Relaxed structures from a DFT study of Ta in place of Hf paired with N in place of O at the 180° domain wall on (010) in polar orthorhombic (Pca21) HfO2

They can include metastable forms and reference structures, such as a clean host or a free molecule. Learned potentials proposed many of the starting structures, and made any amorphous part.

The defect with the wall at one place (Hf55NO111Ta), relaxed in r2SCAN+rVV10:
168
Lattice="5.0433 5.2312 0 -5.0433 5.2312 0 0.0001 0.0002 35.0619" pbc="T T T"
O -1.22 1.367 0.224
O -3.741 6.479 0.224
O 1.302 6.479 0.224
O -1.219 6.598 0.224
Hf 0.08 2.795 1.15
Hf -2.441 5.051 1.15
Hf 2.602 5.051 1.15
Hf 0.08 8.026 1.15
O -3.091 3.282 2.111
O 1.952 3.282 2.111
O -0.569 4.564 2.111
O -0.569 9.795 2.111
O -0.557 1.946 2.881
O -3.079 5.9 2.881
O 1.964 5.9 2.881
O -0.557 7.177 2.881
Hf 0.105 0.174 3.839
Hf 0.105 5.405 3.838
Hf -2.417 7.672 3.838
Hf 2.627 7.672 3.838
O -1.157 3.848 4.796
O -3.679 3.998 4.796
O 1.365 3.998 4.796
O -1.157 9.079 4.796
O -1.157 1.23 5.212
O -1.157 6.461 5.212
O -3.679 6.616 5.212
O 1.364 6.616 5.212
Hf 0.104 2.787 6.168
Hf -2.418 5.059 6.168
Hf 2.625 5.059 6.168
Hf 0.104 8.018 6.168
O -3.102 3.301 7.149
O 1.941 3.301 7.148
O -0.58 4.545 7.148
O -0.581 9.776 7.149
O -0.577 1.929 7.877
O -3.098 5.916 7.877
O 1.945 5.916 7.877
O -0.577 7.16 7.877
Hf 0.11 0.17 8.855
Hf 0.11 5.401 8.855
Hf -2.411 7.676 8.855
Hf 2.631 7.676 8.855
O -1.15 3.841 9.819
O -3.672 4.006 9.821
O 1.372 4.004 9.819
O -1.149 9.072 9.821
O -1.149 1.224 10.227
O -1.149 6.457 10.227
O -3.67 6.621 10.225
O 1.372 6.621 10.225
Hf 0.112 2.785 11.189
Hf -2.411 5.062 11.189
Hf 2.632 5.059 11.19
Hf 0.111 8.015 11.19
O -3.098 3.305 12.171
O 1.945 3.302 12.173
O -0.576 4.545 12.166
O -0.582 9.771 12.178
O -0.573 1.928 12.895
O -3.094 5.922 12.896
O 1.944 5.923 12.889
O -0.573 7.163 12.899
Hf 0.121 0.168 13.875
Hf 0.113 5.396 13.871
Hf -2.403 7.68 13.883
Hf 2.638 7.675 13.871
O -1.149 3.84 14.835
O -3.666 4.002 14.837
O 1.391 4.02 14.832
O -1.135 9.065 14.874
O -1.141 1.211 15.239
O -1.144 6.445 15.241
O -3.661 6.618 15.249
O 1.38 6.616 15.243
Hf 0.113 2.783 16.218
Hf -2.412 5.051 16.206
Hf 2.635 5.071 16.209
Hf 0.117 7.992 16.217
O -3.086 3.279 17.165
O 1.978 3.295 17.164
O -0.585 4.547 17.185
O -0.531 9.754 17.247
N -0.535 1.869 17.949
O -3.14 5.872 17.946
O 1.892 5.907 17.903
O -0.626 7.145 17.903
Ta 0.059 0.285 18.838
Hf 0.076 5.407 18.898
Hf -2.448 7.686 18.89
Hf 2.625 7.664 18.872
O -3.718 4.022 19.823
O 1.339 3.991 19.839
O -1.175 9.133 19.795
O -1.186 3.85 19.853
O -1.156 1.2 20.286
O -1.188 6.493 20.263
O -3.716 6.589 20.251
O 1.352 6.609 20.262
Hf 0.084 2.794 21.218
Hf 2.599 5.05 21.216
Hf -2.447 5.051 21.199
Hf 0.089 8.048 21.185
O -3.095 3.285 22.161
O 1.952 3.271 22.155
O -0.566 4.564 22.164
O -0.586 9.784 22.176
O -0.583 1.95 22.94
O -3.106 5.897 22.935
O 1.947 5.894 22.946
O -0.572 7.184 22.931
Hf 0.068 0.18 23.896
Hf 0.069 5.418 23.892
Hf -2.445 7.664 23.893
Hf 2.588 7.669 23.897
O 1.295 3.863 24.818
O -1.229 3.985 24.821
O 3.816 3.983 24.827
O 1.293 9.097 24.823
O -1.2 1.25 25.276
O -1.199 6.482 25.274
O -3.719 6.599 25.275
O 1.322 6.601 25.279
Hf 0.026 2.797 26.199
Hf -2.497 5.052 26.203
Hf 2.545 5.051 26.202
Hf 0.024 8.029 26.205
O -1.848 3.282 27.16
O -4.369 4.566 27.161
O 0.672 4.566 27.159
O -1.849 8.513 27.162
O 0.665 1.949 27.933
O -1.855 5.9 27.933
O 3.186 5.899 27.934
O 0.665 7.18 27.936
Hf 0.008 0.177 28.891
Hf 0.009 5.407 28.891
Hf -2.514 7.671 28.891
Hf 2.53 7.672 28.89
O 1.272 3.854 29.84
O -1.249 3.994 29.84
O 3.794 3.994 29.841
O 1.272 9.085 29.84
O -1.25 1.379 30.267
O -3.771 6.469 30.267
O 1.272 6.469 30.268
O -1.25 6.609 30.267
Hf 0.01 2.792 31.216
Hf -2.512 5.056 31.216
Hf 2.532 5.056 31.216
Hf 0.01 8.022 31.216
O -1.853 3.284 32.174
O -4.374 4.563 32.174
O 0.669 4.563 32.174
O -1.853 8.515 32.174
O 0.679 1.95 32.947
O -1.843 5.897 32.947
O 3.201 5.897 32.947
O 0.679 7.182 32.947
Hf 0.031 0.18 33.905
Hf 0.031 5.412 33.905
Hf -2.49 7.667 33.905
Hf 2.553 7.667 33.905
O -1.191 3.864 34.833
O -3.712 3.983 34.833
O 1.331 3.983 34.833
O -1.191 9.095 34.833
